Relaxed structures from a DFT study of MoF4 adsorbed on Si-terminated hexagonal MoSi2(10-11)

They can include metastable forms and reference structures, such as a clean host or a free molecule. Learned potentials proposed many of the starting structures, and made any amorphous part.

A slab (F4Mo19Si42, net moment 0.7 μB), relaxed in rev-vdW-DF2 with the first 27 atoms held:
65
Lattice="10.3614 0 0 -1.1248 10.3002 0 0 0 22.5" pbc="T T F"
Si 4.466 0.665 6
Si 9.451 2.389 6.018
Si 7.545 4.098 6
Si 2.169 5.822 6.018
Si 0.262 7.532 6
Si 5.248 9.255 6.018
Si 1.502 1.751 6.596
Si 4.58 5.184 6.596
Si 7.659 8.617 6.596
Si 7.383 1.099 7.139
Mo 5.476 2.832 7.148
Si 0.1 4.532 7.139
Mo 8.555 6.265 7.148
Si 3.179 7.965 7.139
Mo 1.273 9.699 7.148
Mo 9.818 0.487 7.717
Mo 2.536 3.92 7.717
Mo 5.614 7.354 7.717
Si 3.408 1.566 8.296
Mo 8.417 3.292 8.287
Si 6.487 4.999 8.296
Mo 1.134 6.726 8.287
Si -0.796 8.433 8.296
Mo 4.213 10.159 8.287
Si 0.491 2.657 8.839
Si 3.57 6.09 8.839
Si 6.649 9.524 8.839
Si 1.392 0.367 9.375
Si 6.357 2.119 9.426
Si 4.466 3.807 9.368
Si 9.441 5.516 9.425
Si 7.552 7.238 9.38
Si 2.181 8.979 9.427
Si 8.763 1.481 10.062
Si 1.495 4.905 10.071
Si 4.568 8.33 10.093
Mo 5.439 5.977 10.449
Mo 2.353 2.554 10.467
Si 0.111 7.676 10.489
Si 4.277 0.826 10.602
Si 7.363 4.274 10.598
Mo 8.485 9.396 10.57
Mo 6.696 0.193 11.11
Mo 9.795 3.628 11.182
Mo 2.527 7.036 11.179
Mo 5.256 3.069 11.61
Mo 8.35 6.468 11.616
Mo 1.087 9.914 11.604
Si 0.382 1.284 11.844
Si 3.384 4.695 11.829
Si 6.437 8.091 11.862
Si 0.413 5.815 12.232
Si 7.613 2.485 12.293
Si 3.477 9.255 12.293
Si 8.655 0.304 12.63
Si -0.582 8.328 12.727
Si 3.252 1.724 12.827
Si 1.51 3.423 12.845
Si 6.183 5.278 12.854
Si 4.363 6.873 12.959
Mo 5.431 8.97 14.043
F 7.392 10.022 14.217
F 3.9 7.505 14.577
F 5.866 0.331 14.686
F 6.296 7.921 15.334

A slab (F4Mo19Si42), relaxed in rev-vdW-DF2 with the first 27 atoms held:
65
Lattice="10.3614 0 0 -1.1248 10.3002 0 0 0 22.5" pbc="T T F"
Si 4.466 0.665 6
Si 9.451 2.389 6.018
Si 7.545 4.098 6
Si 2.169 5.822 6.018
Si 0.262 7.532 6
Si 5.248 9.255 6.018
Si 1.502 1.751 6.596
Si 4.58 5.184 6.596
Si 7.659 8.617 6.596
Si 7.383 1.099 7.139
Mo 5.476 2.832 7.148
Si 0.1 4.532 7.139
Mo 8.555 6.265 7.148
Si 3.179 7.965 7.139
Mo 1.273 9.699 7.148
Mo 9.818 0.487 7.717
Mo 2.536 3.92 7.717
Mo 5.614 7.354 7.717
Si 3.408 1.566 8.296
Mo 8.417 3.292 8.287
Si 6.487 4.999 8.296
Mo 1.134 6.726 8.287
Si -0.796 8.433 8.296
Mo 4.213 10.159 8.287
Si 0.491 2.657 8.839
Si 3.57 6.09 8.839
Si 6.649 9.524 8.839
Si 1.398 0.37 9.357
Si 6.355 2.101 9.421
Si 4.442 3.809 9.365
Si 9.437 5.538 9.413
Si 7.542 7.231 9.371
Si 2.171 8.962 9.423
Si 8.755 1.443 9.978
Si 1.5 4.91 10.072
Si 4.58 8.353 10.096
Mo 2.381 2.541 10.53
Mo 5.419 5.986 10.481
Mo 8.499 9.408 10.477
Si 7.345 4.259 10.632
Si 0.066 7.677 10.553
Si 4.244 0.833 10.693
Mo 9.8 3.634 11.098
Mo 6.732 0.259 11.201
Mo 2.506 7.058 11.216
Mo 8.332 6.482 11.606
Mo 0.987 9.883 11.589
Mo 5.317 3.042 11.688
Si 0.133 1.251 11.782
Si 3.364 4.673 11.838
Si 6.44 8.134 11.858
Si 7.875 2.335 12.235
Si 0.359 5.857 12.236
Si 3.393 9.27 12.303
Si 1.345 3.534 12.826
Si 4.555 6.859 12.833
Si 9.391 8.529 12.813
Si 7.652 10.196 12.848
Si 6.309 5.217 12.857
Si 2.324 1.464 13.064
Mo 5.604 1.803 13.718
F 3.827 9.942 13.864
F 7.718 2.353 13.964
F 3.544 1.71 14.273
F 5.672 2.934 15.216

A slab (F4Mo19Si42), relaxed in rev-vdW-DF2 with the first 27 atoms held:
65
Lattice="10.3614 0 0 -1.1248 10.3002 0 0 0 22.5" pbc="T T F"
Si 4.466 0.665 6
Si 9.451 2.389 6.018
Si 7.545 4.098 6
Si 2.169 5.822 6.018
Si 0.262 7.532 6
Si 5.248 9.255 6.018
Si 1.502 1.751 6.596
Si 4.58 5.184 6.596
Si 7.659 8.617 6.596
Si 7.383 1.099 7.139
Mo 5.476 2.832 7.148
Si 0.1 4.532 7.139
Mo 8.555 6.265 7.148
Si 3.179 7.965 7.139
Mo 1.273 9.699 7.148
Mo 9.818 0.487 7.717
Mo 2.536 3.92 7.717
Mo 5.614 7.354 7.717
Si 3.408 1.566 8.296
Mo 8.417 3.292 8.287
Si 6.487 4.999 8.296
Mo 1.134 6.726 8.287
Si -0.796 8.433 8.296
Mo 4.213 10.159 8.287
Si 0.491 2.657 8.839
Si 3.57 6.09 8.839
Si 6.649 9.524 8.839
Si 1.391 0.365 9.375
Si 6.356 2.116 9.424
Si 4.464 3.808 9.377
Si 9.44 5.516 9.423
Si 7.549 7.238 9.383
Si 2.174 8.977 9.422
Si 8.759 1.475 10.062
Si 1.491 4.9 10.065
Si 4.565 8.342 10.085
Mo 2.351 2.548 10.469
Mo 5.424 6.002 10.479
Si 0.101 7.672 10.487
Si 4.275 0.822 10.605
Si 7.36 4.271 10.581
Mo 8.49 9.397 10.565
Mo 6.695 0.197 11.112
Mo 9.793 3.625 11.177
Mo 2.517 7.032 11.166
Mo 5.258 3.063 11.615
Mo 8.353 6.46 11.619
Mo 1.084 9.908 11.608
Si 0.382 1.282 11.839
Si 3.363 4.679 11.838
Si 6.445 8.111 11.852
Si 0.419 5.804 12.224
Si 7.631 2.472 12.288
Si 3.464 9.217 12.265
Si 8.664 0.291 12.634
Si -0.588 8.319 12.728
Si 3.242 1.721 12.826
Si 6.293 5.18 12.816
Si 4.481 6.844 12.823
Si 1.493 3.417 12.851
Mo 5.309 9.082 14.088
F 7.448 9.908 14.172
F 6.099 0.578 14.584
F 3.686 8.662 15.015
F 6.276 7.837 15.118

A slab (F4Mo19Si42, net moment 0.7 μB), relaxed in rev-vdW-DF2 with the first 27 atoms held:
65
Lattice="10.3614 0 0 -1.1248 10.3002 0 0 0 22.5" pbc="T T F"
Si 4.466 0.665 6
Si 9.451 2.389 6.018
Si 7.545 4.098 6
Si 2.169 5.822 6.018
Si 0.262 7.532 6
Si 5.248 9.255 6.018
Si 1.502 1.751 6.596
Si 4.58 5.184 6.596
Si 7.659 8.617 6.596
Si 7.383 1.099 7.139
Mo 5.476 2.832 7.148
Si 0.1 4.532 7.139
Mo 8.555 6.265 7.148
Si 3.179 7.965 7.139
Mo 1.273 9.699 7.148
Mo 9.818 0.487 7.717
Mo 2.536 3.92 7.717
Mo 5.614 7.354 7.717
Si 3.408 1.566 8.296
Mo 8.417 3.292 8.287
Si 6.487 4.999 8.296
Mo 1.134 6.726 8.287
Si -0.796 8.433 8.296
Mo 4.213 10.159 8.287
Si 0.491 2.657 8.839
Si 3.57 6.09 8.839
Si 6.649 9.524 8.839
Si 1.392 0.368 9.364
Si 6.372 2.098 9.413
Si 4.467 3.808 9.366
Si 9.428 5.528 9.442
Si 7.54 7.217 9.394
Si 2.173 8.972 9.413
Si 1.456 4.92 10.043
Si 8.78 1.463 10.077
Si 4.587 8.34 10.08
Mo 2.315 2.568 10.517
Mo 5.431 5.965 10.546
Si 0.07 7.712 10.494
Mo 8.517 9.402 10.473
Si 4.277 0.815 10.552
Si 7.331 4.269 10.658
Mo 2.508 7.087 11.141
Mo 6.72 0.178 11.198
Mo 9.799 3.609 11.235
Mo 5.197 2.995 11.591
Mo 1.06 9.909 11.598
Mo 8.438 6.515 11.659
Si 0.276 1.221 11.83
Si 3.204 4.72 11.805
Si 6.487 8.1 11.827
Si 3.455 9.333 12.245
Si 7.588 2.347 12.268
Si 0.511 6.35 12.464
Si 3.24 1.635 12.82
Si 4.529 7.026 12.839
Si 9.412 8.671 12.807
Si 7.636 10.281 12.835
Si 1.561 3.381 12.937
Si 5.298 4.857 13.098
Mo 9.537 4.356 13.62
F 7.875 5.582 13.613
F 7.955 2.845 13.886
F 0.497 6.026 14.185
F -0.379 3.561 15.288
